Relaxed structures from a DFT study of N on O's site in amorphous Ga-Zn oxide (Ga:Zn = 5:1)

They can include metastable forms and reference structures, such as a clean host or a free molecule. Learned potentials proposed many of the starting structures, and made any amorphous part.

A periodic cell (Ga60NO101Zn12, charge +1), relaxed in r2SCAN:
174
Lattice="12.7669 0 0 0 12.7669 0 0 0 12.7669" pbc="T T T"
O 5.465 11.486 0.048
O 12.266 12.028 0.014
O 10.934 3.971 0.119
O 0.795 5.186 0.245
Ga 3.826 6.925 0.246
O 7.621 0.48 0.302
O 0.5 2.165 0.391
Ga 5.918 9.753 0.358
Ga 1.388 8.848 0.648
Ga 11.808 0.915 0.692
Ga 7.14 2.246 0.659
Ga 1.24 11.712 0.729
O 2.656 0.19 0.824
O 10.546 6.476 0.889
O 5.893 3.964 1.047
O 4.68 8.51 1.025
O 2.811 3.061 1.245
O 7.555 9.65 1.248
O 8.028 6.055 1.299
Zn 4.447 12.529 1.329
Zn 8.401 11.8 1.415
Ga 11.592 7.896 1.614
Ga 1.735 1.573 1.722
O 3.069 6.005 1.662
O 10.896 9.588 1.826
Ga 4.495 3.05 1.912
Ga 11.206 3.598 1.921
O 1.626 10.239 1.92
Ga 1.126 5.809 2.009
O 0.667 7.613 1.991
O 0.506 0.1 2.167
O 5.21 1.386 2.178
O 11.051 1.783 2.209
Ga 6.651 5.269 2.263
O 7.896 2.188 2.414
O 12.714 4.314 2.646
Ga 9.585 6.136 2.564
O 9.984 12.008 2.651
Ga 4.772 8.177 2.849
Ga 7.843 8.733 2.789
O 9.804 4.336 2.889
O 5.326 6.421 2.934
O 4.322 11.304 2.972
O 7.119 12.098 2.971
Ga 6.706 1.076 3.276
O 11.101 7.099 3.28
Ga 2.726 10.456 3.367
Ga 3.636 5.587 3.451
Ga 10.444 10.44 3.522
Ga 10.372 0.735 3.638
O 1.534 2.032 3.628
O 4.287 3.849 3.586
O 8.356 7.133 3.6
O 6.169 9.107 3.575
Ga 5.949 10.943 3.726
O 6.995 4.287 3.792
O 1.741 5.487 3.78
O 3.289 8.723 3.801
Ga 0.834 0.311 3.946
Ga 8.609 3.31 3.912
O 8.849 9.56 4.136
Ga 0.742 3.683 4.251
O 1.84 11.647 4.587
O 11.931 0.386 4.663
O 9.161 1.634 4.712
Ga 11.778 7.921 4.735
O 11.816 9.771 4.672
O 6.242 1.727 4.95
Ga 5.561 3.518 4.912
O 11.956 3.072 5.243
O 3.645 6.291 5.227
Ga 8.715 7.987 5.338
O 10.048 11.484 5.408
O 6.553 11.138 5.468
O 9.097 4.156 5.593
Ga 1.807 6.071 5.702
Zn 3.633 8.36 5.726
O 0.111 6.887 5.815
O 1.573 4.238 5.91
O 10.4 7.581 6.004
Ga 8.379 11.099 6.023
O 3.748 10.32 6.084
Ga 12.122 1.392 6.237
O 4.143 2.565 6.272
O 7.433 7.086 6.292
Ga 11.638 10.893 6.328
Ga 10.663 3.742 6.36
O 6.108 4.418 6.411
Ga 2.142 11.164 6.387
Zn 7.896 5.229 6.607
Zn 5.045 5.943 6.59
Zn 8.597 1.443 6.697
Ga 5.563 1.499 6.744
O 1.156 1.58 6.756
O 8.332 9.378 6.845
O 0.732 10.033 6.803
Ga 5.296 10.968 6.793
Ga 2.444 2.915 6.879
O 4.936 7.866 7.079
O 2.33 7.527 7.183
O 12.21 12.487 7.214
O 10.573 2.019 7.309
Ga 11.486 6.724 7.251
O 8.168 12.364 7.386
O 5.081 12.654 7.482
O 11.114 4.988 7.623
Ga 6.672 8.301 7.554
O 7.003 2.097 7.692
O 2.476 12.291 7.773
Ga 0.939 8.569 7.911
O 10.955 10.223 7.96
O 6.033 10.039 8.184
Ga 0.902 0.316 8.328
Ga 9.377 9.375 8.396
O 8.126 4.909 8.542
O 4.604 5.684 8.496
O 2.439 3.65 8.551
Zn 6.554 3.756 8.613
Ga 3.662 7.294 8.605
O 12.353 7.56 8.569
O 9.785 7.665 9.021
Ga 3.977 12.496 9.014
Ga 7.561 11.979 9.083
Ga 10.98 1.56 9.166
O 7.082 7.574 9.186
O 0.048 1.684 9.281
Zn 10.893 4.591 9.5
Ga 11.566 11.16 9.493
Ga 3.547 4.676 9.64
Ga 8.472 6.34 9.612
O 1.605 8.855 9.641
O 8.466 10.422 9.59
O 0.578 11.642 9.611
Zn 0.968 3.334 9.715
O 3.442 1.21 9.806
O 2.491 6.25 9.818
O 10.525 12.662 9.825
O 4.509 8.288 9.923
Ga 5.21 10.032 9.94
O 3.538 10.905 9.87
O 10.094 2.899 10.017
O 5.852 11.882 10.015
O 5.25 3.74 10.194
Ga 1.817 10.522 10.41
O 7.91 0.392 10.482
O 12.572 4.607 10.506
Ga 10.878 8.055 10.552
Ga 1.369 7.316 10.745
Ga 5.988 7.39 10.738
O 11.189 9.886 10.725
O 10.014 5.712 10.924
Ga 4.248 2.303 10.958
O 2.768 3.537 11.203
O 7.471 6.186 11.261
O 6.372 9.226 11.385
Zn 8.412 9.74 11.438
Ga 9.432 12.762 11.423
N 12.361 7.331 11.539
Ga 6.381 0.021 11.696
Ga 9.733 3.021 11.824
Zn 6.332 4.588 11.782
O 9.415 8.172 11.795
O 4.997 6.209 11.85
O 5.454 1.609 12.137
Ga 11.887 5.426 12.062
O 7.973 3.369 12.213
O 1.636 10.378 12.207
O 10.333 1.315 12.327
O 2.359 7.745 12.297
Ga 8.983 6.487 12.443
O 9.284 11.222 12.419
Ga 1.619 3.6 12.64
O 12.376 8.38 12.604
Zn 11.1 10.423 12.736

A periodic cell (Ga60NO101Zn12, charge +1), relaxed in HSE06:
174
Lattice="12.7669 0 0 0 12.7669 0 0 0 12.7669" pbc="T T T"
O 12.268 12.04 0.026
O 10.938 3.978 0.119
O 5.475 11.49 0.053
Ga 3.827 6.943 0.248
O 7.618 0.49 0.297
O 0.798 5.174 0.251
O 0.512 2.164 0.387
Ga 5.92 9.756 0.359
Ga 1.383 8.846 0.646
Ga 11.815 0.932 0.674
Ga 7.15 2.253 0.651
Ga 1.239 11.71 0.731
O 2.653 0.183 0.825
O 10.536 6.481 0.899
O 5.894 3.962 1.047
O 4.68 8.522 1.03
O 2.818 3.051 1.244
O 8.028 6.043 1.302
O 7.546 9.645 1.258
Zn 4.443 12.522 1.337
Zn 8.394 11.815 1.424
Ga 11.586 7.896 1.614
Ga 1.738 1.566 1.72
O 3.07 6.018 1.657
O 10.912 9.592 1.838
Ga 4.5 3.048 1.907
Ga 11.206 3.603 1.919
O 1.64 10.236 1.912
Ga 1.126 5.812 2.006
O 0.662 7.611 1.986
O 0.517 0.098 2.168
O 5.2 1.387 2.179
O 11.054 1.785 2.193
Ga 6.65 5.267 2.262
O 7.882 2.194 2.411
O 12.711 4.313 2.649
Ga 9.583 6.135 2.564
O 9.974 12.004 2.673
Ga 4.776 8.182 2.849
Ga 7.841 8.738 2.799
O 9.807 4.337 2.89
O 5.324 6.426 2.92
O 4.322 11.304 2.985
O 7.103 12.106 2.975
Ga 6.696 1.084 3.269
O 11.098 7.104 3.279
Ga 3.639 5.588 3.437
Ga 2.728 10.456 3.366
Ga 10.444 10.439 3.538
Ga 10.379 0.743 3.626
O 1.532 2.024 3.622
O 4.304 3.859 3.573
O 8.363 7.139 3.595
O 6.169 9.113 3.572
Ga 5.949 10.944 3.734
O 7.001 4.285 3.784
O 1.75 5.471 3.763
O 3.301 8.732 3.803
Ga 0.834 0.305 3.943
Ga 8.613 3.312 3.91
O 8.857 9.548 4.141
Ga 0.74 3.67 4.243
O 1.841 11.644 4.586
O 11.931 0.398 4.654
O 9.166 1.637 4.698
Ga 11.779 7.921 4.728
O 11.813 9.766 4.683
O 6.23 1.728 4.942
Ga 5.569 3.519 4.901
O 3.635 6.296 5.21
O 11.962 3.071 5.251
Ga 8.73 7.982 5.338
O 10.048 11.462 5.428
O 6.558 11.127 5.472
O 9.097 4.144 5.597
Ga 1.81 6.059 5.673
Zn 3.632 8.367 5.735
O 0.125 6.88 5.786
O 1.578 4.232 5.891
O 10.414 7.568 6
Ga 8.38 11.09 6.045
O 3.748 10.328 6.093
Ga 12.125 1.389 6.233
O 4.135 2.566 6.269
O 7.455 7.091 6.298
Ga 11.635 10.881 6.345
Ga 10.662 3.73 6.359
O 6.101 4.426 6.39
Ga 2.141 11.163 6.386
Zn 7.89 5.223 6.606
Zn 5.027 5.939 6.582
Zn 8.593 1.439 6.696
Ga 5.548 1.501 6.737
O 1.153 1.578 6.757
O 0.735 10.032 6.807
Ga 5.299 10.972 6.794
Ga 2.438 2.912 6.873
O 8.343 9.374 6.86
O 4.947 7.859 7.071
Ga 11.524 6.7 7.217
O 2.339 7.535 7.184
O 12.215 12.483 7.196
O 10.575 2.011 7.308
O 8.154 12.361 7.393
O 5.066 12.656 7.474
O 11.118 4.981 7.611
Ga 6.676 8.295 7.553
O 6.989 2.102 7.675
O 2.463 12.284 7.777
Ga 0.946 8.568 7.91
O 10.956 10.231 7.983
O 6.027 10.035 8.178
Ga 0.887 0.301 8.322
Ga 9.384 9.373 8.41
O 2.431 3.645 8.544
O 8.12 4.921 8.548
O 4.581 5.678 8.479
O 12.36 7.552 8.534
Zn 6.567 3.748 8.623
Ga 3.665 7.293 8.601
Ga 3.968 12.494 9.008
O 9.781 7.68 9.062
Ga 7.56 11.972 9.091
Ga 10.978 1.556 9.167
O 7.077 7.572 9.187
O 0.043 1.669 9.274
Zn 10.896 4.6 9.497
Ga 11.558 11.154 9.523
Ga 3.533 4.675 9.624
Ga 8.469 6.348 9.618
O 1.595 8.859 9.643
O 8.465 10.421 9.593
O 0.569 11.633 9.613
Zn 0.969 3.311 9.719
O 3.465 1.21 9.805
O 2.496 6.255 9.823
O 10.525 12.665 9.836
O 4.515 8.289 9.91
Ga 5.208 10.033 9.931
O 3.536 10.909 9.875
O 10.104 2.902 10.016
O 5.853 11.876 10.013
O 5.24 3.754 10.194
Ga 1.815 10.522 10.412
O 7.903 0.385 10.485
O 12.573 4.594 10.503
Ga 10.858 8.054 10.595
Ga 1.371 7.324 10.742
Ga 5.991 7.403 10.742
O 11.176 9.886 10.753
O 10.016 5.72 10.93
Ga 4.252 2.312 10.951
O 2.761 3.527 11.198
O 7.473 6.193 11.262
Ga 9.423 0.005 11.429
O 6.361 9.232 11.386
Zn 8.415 9.745 11.443
N 12.364 7.33 11.547
Ga 6.375 0.026 11.695
Ga 9.74 3.031 11.819
Zn 6.33 4.602 11.786
O 9.402 8.172 11.825
O 5.009 6.237 11.864
Ga 11.902 5.419 12.048
O 5.461 1.619 12.124
O 7.983 3.373 12.21
O 1.616 10.377 12.205
O 10.334 1.324 12.319
O 2.357 7.749 12.299
O 9.275 11.236 12.425
Ga 8.982 6.481 12.451
Ga 1.632 3.599 12.647
O 12.383 8.346 12.602
Zn 11.088 10.446 12.761

A periodic cell (Ga60NO101Zn12, net moment 1 μB), relaxed in r2SCAN:
174
Lattice="12.7669 0 0 0 12.7669 0 0 0 12.7669" pbc="T T T"
O 5.451 11.53 0.033
O 12.227 12.149 0.133
O 10.946 3.939 0.159
O 0.806 5.177 0.207
Ga 3.702 7.041 0.16
O 7.581 0.513 0.318
O 11.99 9.18 0.281
O 0.546 2.189 0.36
Ga 5.893 9.802 0.365
Ga 11.782 1.111 0.536
Ga 7.148 2.286 0.639
Ga 1.205 8.967 0.556
O 2.687 0.257 0.706
Ga 1.268 11.782 0.693
Zn 10.935 10.84 0.818
O 10.549 6.53 0.94
O 5.893 3.956 1.032
O 4.632 8.569 0.97
O 2.828 3.084 1.239
O 7.58 9.776 1.167
O 8.074 5.995 1.346
Zn 4.431 12.546 1.325
Zn 8.286 11.821 1.398
O 3.028 6.09 1.6
Ga 1.76 1.586 1.718
Ga 11.464 7.991 1.738
O 0.558 7.635 1.795
Ga 4.505 3.049 1.911
O 1.667 10.28 1.866
Ga 11.211 3.63 1.959
Ga 1.098 5.866 1.963
O 0.677 0.097 2.229
O 5.194 1.383 2.2
O 11.093 1.798 2.165
Ga 6.659 5.254 2.249
O 10.16 9.352 2.223
O 7.891 2.215 2.397
O 12.742 4.335 2.626
Ga 9.631 6.143 2.624
O 10.091 11.952 2.614
Ga 8.157 8.89 2.709
O 5.342 6.432 2.842
Ga 4.872 8.206 2.78
O 9.829 4.34 2.95
O 4.38 11.323 2.966
O 7.177 12.112 3.032
Ga 6.713 1.088 3.263
Ga 2.772 10.464 3.321
Ga 3.654 5.639 3.368
O 11.243 7.004 3.352
O 6.31 9.129 3.394
Ga 10.448 0.742 3.582
O 1.581 2.092 3.637
O 4.298 3.893 3.555
O 8.492 7.26 3.592
O 1.767 5.538 3.723
Ga 6.004 10.911 3.745
O 7 4.303 3.794
O 3.399 8.754 3.763
Ga 10.278 10.507 3.818
Ga 8.601 3.293 3.918
Ga 0.94 0.35 3.997
Ga 0.778 3.736 4.233
O 8.673 9.663 4.426
O 11.988 0.41 4.632
O 1.907 11.641 4.59
O 9.204 1.601 4.651
O 11.767 9.768 4.697
Ga 11.841 7.892 4.813
O 6.276 1.754 4.929
Ga 5.545 3.539 4.906
O 11.983 3.121 5.234
O 3.749 6.311 5.157
Ga 8.728 7.979 5.399
O 6.55 11.082 5.506
O 10.048 11.555 5.461
O 9.065 4.083 5.614
Ga 1.91 6.141 5.634
O 0.508 7.326 5.731
Zn 3.744 8.362 5.692
O 1.613 4.31 5.874
O 10.436 7.498 6
O 3.77 10.296 6.111
Ga 8.395 10.976 6.116
Ga 12.139 1.416 6.206
O 4.157 2.556 6.203
Ga 10.671 3.762 6.347
O 7.471 7.044 6.328
Ga 11.7 10.893 6.316
O 6.107 4.413 6.411
Ga 2.172 11.134 6.385
Zn 7.915 5.184 6.65
Zn 5.178 6.038 6.552
Zn 8.617 1.387 6.67
Ga 5.575 1.484 6.703
O 1.187 1.594 6.687
Ga 2.464 2.945 6.809
O 0.74 10.055 6.795
Ga 5.302 10.95 6.825
O 5.073 7.941 7.068
O 8.422 9.326 7.056
O 2.517 7.522 7.172
O 12.234 12.502 7.187
O 10.593 2.006 7.263
O 8.168 12.326 7.406
O 5.071 12.66 7.459
O 11.002 5.005 7.63
Ga 10.996 6.848 7.647
Ga 6.804 8.346 7.624
Ga 0.926 8.393 7.624
O 7.009 2.072 7.661
O 2.494 12.294 7.751
O 10.947 10.229 7.87
O 6.077 10.099 8.245
Ga 0.926 0.305 8.285
O 12.501 7.336 8.45
O 2.503 3.635 8.498
O 4.682 5.712 8.455
Zn 6.518 3.721 8.58
O 8.072 4.862 8.582
Ga 3.751 7.326 8.591
Ga 9.551 9.328 8.734
O 9.71 7.451 8.861
Ga 3.991 12.503 9.011
Ga 10.993 1.54 9.121
Ga 7.533 11.916 9.09
O 0.064 1.652 9.225
O 7.081 7.561 9.255
Ga 11.609 11.155 9.379
Zn 10.909 4.496 9.457
O 1.54 8.845 9.489
Ga 3.594 4.698 9.56
O 0.583 11.644 9.593
Zn 1.089 3.222 9.703
Ga 8.434 6.275 9.661
O 8.389 10.383 9.703
O 3.411 1.211 9.79
O 2.564 6.25 9.795
O 3.537 10.899 9.841
O 10.562 12.638 9.789
O 10.018 2.838 9.918
O 4.508 8.32 9.945
Ga 5.217 10.058 9.965
O 5.804 11.944 10.016
O 5.229 3.746 10.176
O 10.894 9.756 10.304
Ga 1.818 10.463 10.316
O 7.922 0.331 10.495
O 12.532 4.307 10.502
Ga 1.327 7.317 10.556
Ga 5.982 7.424 10.784
Ga 4.228 2.302 10.937
O 9.893 5.388 11.046
O 2.748 3.517 11.157
O 7.445 6.202 11.325
N 12.352 7.024 11.271
Ga 9.491 0.001 11.376
O 6.358 9.26 11.407
Ga 11.152 8.45 11.49
Zn 8.422 9.768 11.577
Ga 6.376 0.057 11.683
Ga 9.689 3.188 11.714
Zn 6.275 4.615 11.776
O 4.943 6.261 11.861
O 9.376 8.124 11.88
Ga 11.93 5.267 11.979
O 5.445 1.64 12.117
O 1.558 10.455 12.121
O 10.294 1.419 12.23
O 7.927 3.401 12.173
O 2.196 7.823 12.208
Ga 8.995 6.391 12.485
O 9.373 11.283 12.473
Ga 1.665 3.619 12.625

A periodic cell (Ga60NO101Zn12, net moment 1 μB), relaxed in HSE06:
174
Lattice="12.7669 0 0 0 12.7669 0 0 0 12.7669" pbc="T T T"
O 5.465 11.533 0.038
O 10.957 3.939 0.166
O 0.813 5.163 0.216
Ga 3.715 7.056 0.172
O 12.232 12.159 0.152
O 7.587 0.518 0.306
O 11.989 9.178 0.288
O 0.553 2.186 0.366
Ga 5.904 9.804 0.362
Ga 11.783 1.121 0.53
Ga 7.158 2.287 0.633
Ga 1.202 8.97 0.565
O 2.686 0.25 0.716
Ga 1.269 11.782 0.7
Zn 10.937 10.845 0.823
O 10.539 6.542 0.95
O 5.894 3.959 1.03
O 4.648 8.577 0.979
O 2.834 3.071 1.242
O 7.587 9.777 1.163
O 8.074 5.985 1.34
Zn 4.433 12.542 1.33
Zn 8.282 11.827 1.397
O 3.033 6.102 1.601
Ga 1.76 1.579 1.723
Ga 11.46 7.993 1.745
O 0.551 7.63 1.789
Ga 4.512 3.051 1.906
O 1.678 10.278 1.867
Ga 11.213 3.633 1.964
Ga 1.101 5.867 1.962
O 0.69 0.09 2.238
O 5.201 1.389 2.187
O 11.095 1.8 2.159
Ga 6.66 5.253 2.246
O 10.166 9.361 2.233
O 7.886 2.218 2.391
O 12.737 4.337 2.636
Ga 9.629 6.146 2.618
O 10.088 11.953 2.63
Ga 8.17 8.902 2.706
O 5.345 6.435 2.839
Ga 4.886 8.211 2.785
O 9.83 4.345 2.947
O 4.381 11.332 2.98
O 7.167 12.121 3.029
Ga 6.711 1.095 3.255
Ga 2.779 10.468 3.324
Ga 3.657 5.641 3.362
O 11.237 7.016 3.357
O 6.32 9.143 3.378
O 4.312 3.901 3.543
Ga 10.45 0.749 3.577
O 1.575 2.084 3.637
O 8.497 7.269 3.578
O 1.774 5.525 3.709
Ga 6.007 10.916 3.746
O 7.005 4.295 3.783
O 3.419 8.768 3.765
Ga 10.278 10.511 3.831
Ga 8.608 3.296 3.914
Ga 0.937 0.344 4.001
Ga 0.774 3.724 4.231
O 8.677 9.658 4.429
O 11.986 0.425 4.628
O 9.203 1.606 4.641
O 1.906 11.638 4.594
O 11.759 9.767 4.712
Ga 11.843 7.894 4.818
O 6.254 1.749 4.918
Ga 5.55 3.535 4.894
O 3.73 6.319 5.147
O 11.986 3.124 5.25
Ga 8.732 7.975 5.387
O 6.55 11.075 5.505
O 10.042 11.543 5.475
O 9.071 4.081 5.612
Ga 1.899 6.134 5.608
O 0.519 7.327 5.714
Zn 3.733 8.369 5.703
O 1.614 4.306 5.86
O 10.435 7.499 5.998
O 3.766 10.303 6.12
Ga 8.392 10.97 6.128
Ga 12.139 1.418 6.207
O 4.147 2.559 6.2
O 7.485 7.049 6.323
Ga 11.692 10.885 6.33
Ga 10.668 3.759 6.353
O 6.097 4.42 6.387
Ga 2.167 11.13 6.388
Zn 5.151 6.032 6.541
Zn 7.902 5.18 6.636
Zn 8.611 1.382 6.675
Ga 5.556 1.483 6.693
O 1.183 1.593 6.69
Ga 2.455 2.944 6.806
O 0.739 10.051 6.801
Ga 5.302 10.955 6.821
O 5.078 7.935 7.059
O 8.419 9.325 7.062
O 2.518 7.534 7.182
O 12.236 12.499 7.172
O 10.595 2.003 7.267
O 8.152 12.319 7.412
O 5.052 12.661 7.45
O 6.99 2.074 7.64
O 10.995 5.006 7.63
Ga 10.989 6.847 7.641
Ga 6.802 8.341 7.615
Ga 0.93 8.395 7.636
O 2.48 12.285 7.757
O 10.936 10.242 7.886
O 6.068 10.097 8.237
Ga 0.911 0.289 8.281
O 4.659 5.705 8.436
O 12.486 7.352 8.432
O 2.494 3.63 8.495
Zn 6.521 3.712 8.582
O 8.059 4.866 8.575
Ga 3.756 7.324 8.587
Ga 9.549 9.32 8.732
O 9.704 7.444 8.858
Ga 3.983 12.498 9.007
Ga 10.992 1.535 9.125
Ga 7.532 11.899 9.096
O 0.059 1.636 9.221
O 7.069 7.559 9.247
Ga 11.595 11.15 9.402
Zn 10.92 4.498 9.46
Ga 3.583 4.695 9.543
O 1.531 8.845 9.506
Ga 8.417 6.279 9.646
O 0.571 11.632 9.593
Zn 1.095 3.193 9.716
O 8.391 10.371 9.703
O 3.43 1.209 9.789
O 2.575 6.251 9.808
O 3.533 10.902 9.848
O 10.561 12.641 9.803
O 10.03 2.839 9.922
O 4.513 8.32 9.934
Ga 5.213 10.058 9.955
O 5.804 11.936 10.012
O 5.217 3.758 10.174
O 10.896 9.737 10.307
Ga 1.814 10.466 10.322
O 7.918 0.315 10.495
O 12.54 4.299 10.501
Ga 1.35 7.322 10.575
Ga 5.986 7.437 10.785
Ga 4.232 2.307 10.93
O 9.904 5.372 11.065
O 2.741 3.5 11.16
O 7.454 6.206 11.312
N 12.365 7.018 11.28
Ga 9.482 0.015 11.386
O 6.353 9.264 11.404
Ga 11.157 8.443 11.501
Zn 8.439 9.766 11.579
Ga 6.372 0.058 11.678
Ga 9.696 3.207 11.712
Zn 6.278 4.625 11.779
O 4.961 6.288 11.877
O 9.383 8.116 11.88
Ga 11.945 5.25 11.974
O 5.455 1.646 12.099
O 1.547 10.457 12.125
O 10.298 1.43 12.225
O 7.935 3.402 12.173
O 2.204 7.83 12.224
Ga 8.999 6.386 12.482
O 9.38 11.292 12.473
Ga 1.676 3.611 12.636

A periodic cell (Ga60NO101Zn12, charge -1), relaxed in r2SCAN:
174
Lattice="12.7669 0 0 0 12.7669 0 0 0 12.7669" pbc="T T T"
O 5.442 11.538 0.067
O 7.721 0.456 0.226
O 10.928 4.053 0.212
Ga 3.628 7.031 0.169
Ga 5.876 9.792 0.339
O 0.454 2.29 0.43
O 0.784 5.298 0.383
O 12.095 9.148 0.378
Ga 11.752 1.135 0.479
Ga 7.225 2.243 0.596
Ga 1.175 8.978 0.632
O 2.687 0.342 0.677
Ga 1.302 11.836 0.655
O 10.584 6.583 0.902
O 4.609 8.557 0.938
O 5.891 4.008 1.038
O 7.605 9.711 1.038
O 2.768 3.18 1.175
Zn 4.399 12.586 1.333
O 8.089 6.021 1.355
Zn 8.466 11.771 1.394
Ga 1.733 1.695 1.676
O 3.034 6.224 1.723
Ga 4.448 3.086 1.834
Ga 11.441 8.107 1.756
O 1.724 10.341 1.848
Ga 11.2 3.595 1.991
O 0.555 7.687 1.986
O 11.023 1.771 2.133
Ga 1.101 5.925 2.105
O 0.655 0.143 2.165
O 5.166 1.427 2.185
Ga 6.668 5.253 2.284
O 10.008 9.249 2.301
O 7.891 2.204 2.368
Ga 9.621 6.144 2.643
O 12.653 4.371 2.742
Ga 4.832 8.185 2.746
Ga 8.133 8.864 2.656
O 9.998 11.956 2.689
O 9.789 4.335 2.944
O 5.371 6.435 2.922
O 7.147 12.113 2.943
O 4.345 11.389 2.984
Ga 6.694 1.092 3.215
O 11.174 6.997 3.338
O 6.281 9.168 3.263
Ga 2.768 10.491 3.327
Ga 3.663 5.635 3.428
O 4.306 3.893 3.528
Ga 10.392 0.739 3.577
O 1.527 2.114 3.64
O 8.39 7.212 3.585
Ga 5.98 10.934 3.687
O 7.02 4.283 3.827
O 1.768 5.483 3.797
O 3.41 8.783 3.777
Ga 10.219 10.469 3.783
Ga 0.886 0.367 3.939
Ga 8.628 3.312 3.991
Ga 0.715 3.722 4.3
O 8.574 9.647 4.443
O 11.945 0.455 4.607
O 1.857 11.66 4.571
O 9.185 1.623 4.685
O 11.667 9.699 4.741
Ga 11.739 7.828 4.839
O 6.277 1.72 4.908
Ga 5.519 3.49 4.881
O 3.69 6.308 5.212
Ga 8.59 7.93 5.345
O 11.931 3.16 5.355
O 6.461 11.101 5.47
O 9.993 11.521 5.461
O 9.127 4.147 5.693
Ga 1.839 6.113 5.687
Zn 3.694 8.343 5.699
O 0.341 7.181 5.801
O 1.587 4.278 5.944
O 10.28 7.428 5.999
Ga 8.307 10.96 6.028
O 4.128 2.466 6.138
O 3.714 10.282 6.131
Ga 12.085 1.422 6.206
O 7.348 7.016 6.316
Ga 11.607 10.848 6.335
O 6.022 4.367 6.407
Ga 2.126 11.149 6.355
Ga 10.676 3.806 6.57
Zn 7.812 5.153 6.624
Zn 5.046 5.95 6.648
Zn 8.644 1.337 6.697
Ga 5.573 1.452 6.68
O 1.147 1.556 6.666
Ga 2.459 2.881 6.801
O 0.696 10.065 6.78
Ga 5.249 10.952 6.83
O 8.267 9.295 6.996
O 4.94 7.885 7.11
O 12.158 12.467 7.132
O 2.393 7.491 7.19
O 10.562 2.002 7.34
O 8.112 12.266 7.384
O 5.053 12.656 7.506
O 7.017 2.034 7.633
Ga 10.916 6.835 7.624
Ga 6.658 8.266 7.626
Ga 0.876 8.448 7.684
O 2.477 12.308 7.726
O 11.165 5.041 7.846
O 10.787 10.267 7.93
Ga 0.848 0.193 8.226
O 6.023 10.062 8.235
O 12.179 7.774 8.426
O 2.643 3.512 8.507
Ga 9.301 9.35 8.542
O 8.011 4.859 8.553
O 4.613 5.72 8.56
Zn 6.558 3.617 8.651
Ga 3.588 7.286 8.66
O 9.715 7.531 9.013
Ga 3.923 12.506 9.036
Ga 7.496 11.908 9.088
O 0.087 1.534 9.208
Ga 11.021 1.634 9.224
O 7.062 7.532 9.252
Ga 11.481 11.193 9.406
O 1.523 8.736 9.547
O 0.518 11.538 9.5
Zn 1.331 2.877 9.705
Ga 3.573 4.663 9.676
Ga 8.363 6.179 9.735
O 8.423 10.403 9.732
Zn 11.614 4.822 9.84
O 2.434 6.183 9.8
O 3.464 10.871 9.796
O 10.502 12.723 9.839
O 10.401 3.158 9.943
O 4.434 8.306 9.941
O 3.398 1.165 9.953
Ga 5.148 10.038 9.955
O 5.774 11.894 10.039
O 5.318 3.69 10.191
Ga 1.744 10.4 10.319
O 7.843 0.402 10.419
Ga 10.95 8.007 10.615
O 11.191 9.828 10.588
Ga 1.194 7.2 10.66
Ga 5.891 7.406 10.767
O 0.294 3.956 10.863
N 12.162 6.625 10.921
Ga 4.295 2.301 11.02
O 9.655 5.391 11.071
O 2.945 3.592 11.251
Ga 9.34 0.151 11.45
O 7.296 6.23 11.377
O 6.3 9.252 11.369
Ga 9.719 3.402 11.648
Zn 8.438 9.742 11.642
Ga 6.364 0.013 11.689
O 9.385 8.078 11.699
Zn 6.221 4.605 11.825
O 4.798 6.232 11.814
O 7.931 3.387 12.126
O 1.583 10.46 12.124
O 5.523 1.62 12.185
O 10.278 1.554 12.173
O 2.082 7.774 12.257
Ga 1.409 3.716 12.383
Zn 11.274 10.682 12.437
O 9.43 11.316 12.39
Ga 11.837 5.623 12.486
Ga 8.899 6.454 12.476
O 12.349 12.274 12.68
